Relaxed surfaces of NbGeSb (P4/nmm)

Miller indices refer to the conventional cell with roughly a = 3.7 Å, c = 8.3 Å. A slab's termination, or an adsorbate's site, needn't be the most stable one. Unless it was free, the lattice is the bulk crystal's, which may come from another functional.

A (001) slab with N added as an adsorbate (Ge4NNb4Sb4), relaxed in RPBE with the first 8 atoms held:
13
Lattice="3.7744 3.7744 0 -3.7744 3.7744 0 0 0 21.211" pbc="T T F"
Sb -0.944 2.831 6.115
Sb 2.831 2.831 6.115
Nb 0.944 0.944 7.329
Nb 0.944 4.718 7.329
Ge -0.944 0.944 9.355
Ge -2.831 2.831 9.355
Ge 0.944 2.831 9.355
Ge -0.944 4.718 9.355
Nb -0.944 2.703 11.464
Nb 2.831 2.958 11.464
N -0.944 0.944 12.444
Sb -2.45 4.718 13.079
Sb 0.562 4.718 13.079
